Relaxed crystal structures

Cu2Te2Se (P-1), relaxed in r2SCAN:
{"group": "P-1", "cell": {"a": 4.161, "b": 7.865, "c": 8.176, "alpha": 101.17, "beta": 103.09, "gamma": 104.14}, "sites": [["Cu", "2i", 0.0576, 0.1611, 0.4738], ["Cu", "2i", 0.204, 0.7476, 0.0986], ["Te", "2i", 0.0501, 0.6234, 0.7702], ["Te", "2i", 0.4337, 0.0826, 0.2775], ["Se", "2i", 0.2607, 0.3213, 0.7698]]}

MgCu2Ga3 (Immm), relaxed in r2SCAN:
{"group": "Immm", "cell": {"a": 3.887, "b": 7.866, "c": 12.186}, "sites": [["Mg", "4i", 0, 0, 0.376], ["Cu", "4g", 0, 0.3445, 0], ["Cu", "4j", 0.5, 0, 0.203], ["Ga", "4h", 0, 0.3416, 0.5], ["Ga", "8l", 0, 0.2087, 0.1777]]}

Sc2PdCu2 (I4/mmm), relaxed in r2SCAN:
{"group": "I4/mmm", "cell": {"a": 3.306, "c": 14.713}, "sites": [["Sc", "4e", 0, 0, 0.3908], ["Pd", "2a", 0, 0, 0], ["Cu", "4e", 0, 0, 0.2092]]}

BaCu2Al3 (Cmcm), relaxed in r2SCAN:
{"group": "Cmcm", "cell": {"a": 10.898, "b": 8.097, "c": 5.183}, "sites": [["Ba", "4c", 0, 0.1479, 0.25], ["Cu", "8e", 0.3027, 0, 0], ["Al", "4c", 0, 0.5739, 0.25], ["Al", "8g", 0.202, 0.7709, 0.25]]}

BaCu2Al3 (P6/mmm), relaxed in r2SCAN:
{"group": "P6/mmm", "cell": {"a": 5.662, "c": 4.144}, "sites": [["Ba", "1a", 0, 0, 0], ["Cu", "2c", "1/3", "2/3", 0], ["Al", "3g", 0.5, 0, 0.5]]}

MgCu2Ga3 (P4/mmm), relaxed in r2SCAN:
{"group": "P4/mmm", "cell": {"a": 2.896, "c": 11.558}, "sites": [["Mg", "1a", 0, 0, 0], ["Cu", "2h", 0.5, 0.5, 0.1572], ["Ga", "2g", 0, 0, 0.2832], ["Ga", "1b", 0, 0, 0.5]]}
